Relaxed structures: P4/nmm LaSF(001) on F-43m GaAs(110)

4 cells of LaSF(001) on 3 of GaAs(110), with [110] along [001]; the film is strained by +4.9% and −1.1% in the plane and −2.0% along its normal. The learned potential PET-MAD placed the film on the substrate, for up to three pairs of terminations. DFT then relaxed up to 6 Å on each side of the interface, with the rest of the substrate held and the rest of the film rigid, and the same atoms of each slab alone.

The interface (36 As, 24 F, 36 Ga, 24 La and 24 S atoms), relaxed in r2SCAN+rVV10:
144
Lattice="0 5.6497 0 -11.9848 0 0 0 0 56" pbc="T T F"
As -7.998 1.229 6.562
As -4.003 1.229 6.562
As -0.008 1.229 6.562
Ga -9.995 2.421 7.232
Ga -6 2.421 7.232
Ga -2.005 2.421 7.232
Ga -7.991 0.015 8.716
Ga -3.996 0.015 8.716
Ga -0.001 0.015 8.716
As -9.99 4.246 8.816
As -5.995 4.246 8.816
As -2 4.246 8.816
As -7.991 1.387 10.782
As -3.996 1.387 10.782
As -0.001 1.387 10.782
Ga -9.987 2.811 10.813
Ga -5.992 2.811 10.813
Ga -1.998 2.811 10.813
Ga -7.99 0 12.795
Ga -3.995 0 12.795
Ga 0 0 12.795
As -9.987 4.237 12.795
As -5.992 4.237 12.795
As -1.997 4.237 12.795
As -7.99 1.412 14.793
As -3.995 1.412 14.793
As 0 1.412 14.793
Ga -9.987 2.825 14.793
Ga -5.992 2.825 14.793
Ga -1.997 2.825 14.793
Ga -7.99 0 16.79
Ga -3.995 0 16.79
Ga 0 0 16.79
As -9.987 4.237 16.79
As -5.992 4.237 16.79
As -1.997 4.237 16.79
As -7.99 1.412 18.788
As -3.995 1.412 18.788
As 0 1.412 18.788
Ga -9.987 2.825 18.788
Ga -5.992 2.825 18.788
Ga -1.997 2.825 18.788
Ga -7.99 0 20.785
Ga -3.995 0 20.785
Ga 0 0 20.785
As -9.987 4.237 20.785
As -5.992 4.237 20.785
As -1.997 4.237 20.785
As -7.99 1.412 22.782
As -3.995 1.412 22.782
As 0 1.412 22.782
Ga -9.987 2.825 22.782
Ga -5.992 2.825 22.782
Ga -1.997 2.825 22.782
Ga -7.99 0 24.774
As -9.98 4.233 24.774
As -5.999 4.233 24.774
As -1.997 4.246 24.794
Ga -11.979 5.648 24.782
Ga -4.001 5.648 24.782
As -7.99 1.288 26.812
As -11.963 1.472 26.758
As -4.016 1.472 26.758
Ga -9.894 2.798 26.752
Ga -6.085 2.798 26.752
Ga -1.997 2.845 26.806
Ga -11.661 5.596 28.605
Ga -4.318 5.596 28.605
As -1.997 4.566 28.708
As -9.924 4.002 28.822
As -6.055 4.002 28.822
Ga -7.99 0.044 29.021
S -11.249 0.785 30.818
S -4.73 0.785 30.818
S -1.997 3.534 30.767
S -7.989 3.483 31.545
La -10.919 3.549 31.728
La -5.06 3.549 31.728
La -1.997 0.694 31.847
La -7.989 0.705 32.009
F -3.412 2.163 33.295
F -0.582 2.163 33.295
F -3.445 4.925 33.309
F -0.549 4.925 33.309
F -9.712 2.03 33.378
F -6.267 2.03 33.378
F -9.669 5.02 33.376
F -6.31 5.02 33.376
La -7.989 3.522 34.839
La -1.997 3.531 34.928
La -11.047 0.705 34.959
La -4.932 0.705 34.959
S -7.99 0.705 35.714
S -1.997 0.705 35.714
S -10.986 3.53 35.714
S -4.994 3.53 35.714
S -10.984 0.705 37.809
S -4.991 0.705 37.809
S -7.987 3.529 37.809
S -1.995 3.529 37.809
La -7.989 0.704 38.604
La -1.997 0.704 38.604
La -10.986 3.529 38.604
La -4.993 3.529 38.604
F -9.488 2.118 40.16
F -6.492 2.117 40.158
F -3.496 2.118 40.16
F -0.499 2.117 40.158
F -9.488 4.941 40.158
F -6.492 4.943 40.16
F -3.496 4.941 40.158
F -0.5 4.943 40.16
La -10.985 0.705 41.713
La -4.992 0.705 41.713
La -7.988 3.53 41.713
La -1.996 3.53 41.713
S -7.99 0.705 42.508
S -1.997 0.705 42.508
S -10.986 3.53 42.508
S -4.994 3.53 42.508
S -10.984 0.705 44.603
S -4.991 0.705 44.603
S -7.987 3.529 44.603
S -1.995 3.529 44.603
La -7.997 0.702 45.397
La -2.004 0.702 45.397
La -10.993 3.527 45.397
La -5.001 3.527 45.397
F -9.486 2.114 46.964
F -6.495 2.114 46.964
F -3.493 2.114 46.964
F -0.502 2.114 46.964
F -9.491 4.939 46.964
F -6.489 4.939 46.964
F -3.499 4.939 46.964
F -0.497 4.939 46.964
La -10.987 0.698 48.533
La -4.994 0.698 48.533
La -7.991 3.523 48.533
La -1.998 3.523 48.533
S -7.994 0.703 49.408
S -2.002 0.703 49.408
S -10.99 3.528 49.408
S -4.998 3.528 49.408

The strained slab of P4/nmm LaSF(001) alone (24 F, 24 La and 24 S atoms), relaxed in r2SCAN+rVV10:
72
Lattice="0 5.6497 0 -11.9848 0 0 0 0 32" pbc="T T F"
S -10.989 0.683 6.781
S -4.997 0.683 6.781
S -7.993 3.508 6.781
S -2.001 3.508 6.781
La -7.992 0.683 7.651
La -2 0.683 7.651
La -10.988 3.508 7.651
La -4.996 3.508 7.651
F -9.49 2.096 9.206
F -6.494 2.095 9.206
F -3.498 2.096 9.206
F -0.502 2.095 9.206
F -9.491 4.92 9.206
F -6.494 4.921 9.206
F -3.498 4.92 9.206
F -0.501 4.921 9.206
La -10.988 0.683 10.752
La -4.995 0.683 10.752
La -7.992 3.507 10.752
La -1.999 3.507 10.752
S -7.993 0.683 11.556
S -2 0.683 11.556
S -10.989 3.508 11.556
S -4.997 3.508 11.556
S -10.987 0.682 13.651
S -4.994 0.682 13.651
S -7.991 3.507 13.651
S -1.998 3.507 13.651
La -7.992 0.682 14.446
La -2 0.682 14.446
La -10.989 3.507 14.446
La -4.996 3.507 14.446
F -9.492 2.096 16.002
F -6.495 2.095 15.999
F -3.499 2.096 16.002
F -0.502 2.095 15.999
F -9.491 4.919 15.999
F -6.495 4.921 16.002
F -3.499 4.919 15.999
F -0.503 4.921 16.002
La -10.988 0.683 17.555
La -4.995 0.683 17.555
La -7.992 3.508 17.555
La -1.999 3.508 17.555
S -7.993 0.683 18.35
S -2 0.683 18.35
S -10.989 3.508 18.35
S -4.997 3.508 18.35
S -10.987 0.682 20.445
S -4.994 0.682 20.445
S -7.991 3.507 20.445
S -1.998 3.507 20.445
La -8 0.68 21.239
La -2.007 0.68 21.239
La -10.996 3.505 21.239
La -5.004 3.505 21.239
F -9.489 2.092 22.806
F -6.498 2.092 22.805
F -3.496 2.092 22.806
F -0.506 2.092 22.805
F -9.494 4.917 22.805
F -6.493 4.917 22.806
F -3.502 4.917 22.805
F -0.5 4.917 22.806
La -10.99 0.676 24.375
La -4.997 0.676 24.375
La -7.994 3.501 24.375
La -2.001 3.501 24.375
S -7.997 0.681 25.25
S -2.005 0.681 25.25
S -10.993 3.506 25.25
S -5.001 3.506 25.25
